Relaxed structures: F-43m GaSb(110) on F-43m ZnTe(110)

1 cell of GaSb(110) on 1 of ZnTe(110), with [1-10] along [1-10]; the film is strained by −0.4% and −0.4% in the plane and +0.3% along its normal. The learned potential PET-MAD placed the film on the substrate, for up to three pairs of terminations. DFT then relaxed up to 6 Å on each side of the interface, with the rest of the substrate held and the rest of the film rigid, and the same atoms of each slab alone.

The interface (11 Ga, 11 Sb, 9 Te and 9 Zn atoms), relaxed in r2SCAN+rVV10:
40
Lattice="4.303 0 0 0 6.0853 0 0 0 56" pbc="T T F"
Te 2.148 4.4 7.265
Zn 4.298 5.62 7.993
Zn 2.15 3.059 9.526
Te 4.3 1.528 9.631
Te 2.152 4.547 11.734
Zn 0.001 6.075 11.778
Te 0 1.521 13.9
Zn 2.151 3.043 13.9
Zn 0 0 16.052
Te 2.151 4.564 16.052
Te 0 1.521 18.203
Zn 2.151 3.043 18.203
Zn 0.001 6.079 20.345
Te 2.153 4.563 20.355
Te 0.001 1.513 22.49
Zn 2.152 3.025 22.499
Te 2.152 4.59 24.634
Zn 0.001 0.055 24.696
Sb 0.001 1.604 26.777
Ga 2.152 3.108 26.878
Ga 0.001 0.152 28.972
Sb 2.152 4.709 28.974
Sb 0.001 1.654 31.142
Ga 2.153 3.179 31.135
Ga 0.001 0.137 33.302
Sb 2.152 4.694 33.302
Sb 0.001 1.651 35.468
Ga 2.153 3.179 35.468
Ga 0.001 0.137 37.635
Sb 2.152 4.694 37.634
Sb 0.001 1.651 39.801
Ga 2.153 3.179 39.801
Ga 0.001 0.137 41.967
Sb 2.152 4.694 41.967
Ga 2.155 3.165 44.115
Sb 0.003 1.629 44.154
Sb 2.153 4.709 46.263
Ga 0.004 0.168 46.396
Ga 2.148 2.722 47.959
Sb 4.3 1.44 48.742

The strained slab of F-43m GaSb(110) alone (11 Ga and 11 Sb atoms), relaxed in r2SCAN+rVV10:
22
Lattice="4.303 0 0 0 6.0853 0 0 0 35.84" pbc="T T F"
Sb 4.298 1.432 6.813
Ga 2.146 2.714 7.594
Ga 0.002 0.161 9.159
Sb 2.152 4.703 9.289
Sb 0 1.624 11.4
Ga 2.153 3.159 11.439
Ga 0 0.131 13.587
Sb 2.151 4.688 13.587
Sb 4.302 1.645 15.753
Ga 2.151 3.173 15.753
Ga 0 0.131 17.92
Sb 2.151 4.688 17.92
Sb 4.302 1.645 20.086
Ga 2.151 3.173 20.086
Ga 0 0.131 22.253
Sb 2.151 4.688 22.252
Sb 0.001 1.623 24.439
Ga 2.153 3.159 24.401
Sb 2.151 4.703 26.548
Ga 0.003 0.162 26.682
Ga 2.147 2.716 28.244
Sb 4.299 1.434 29.027
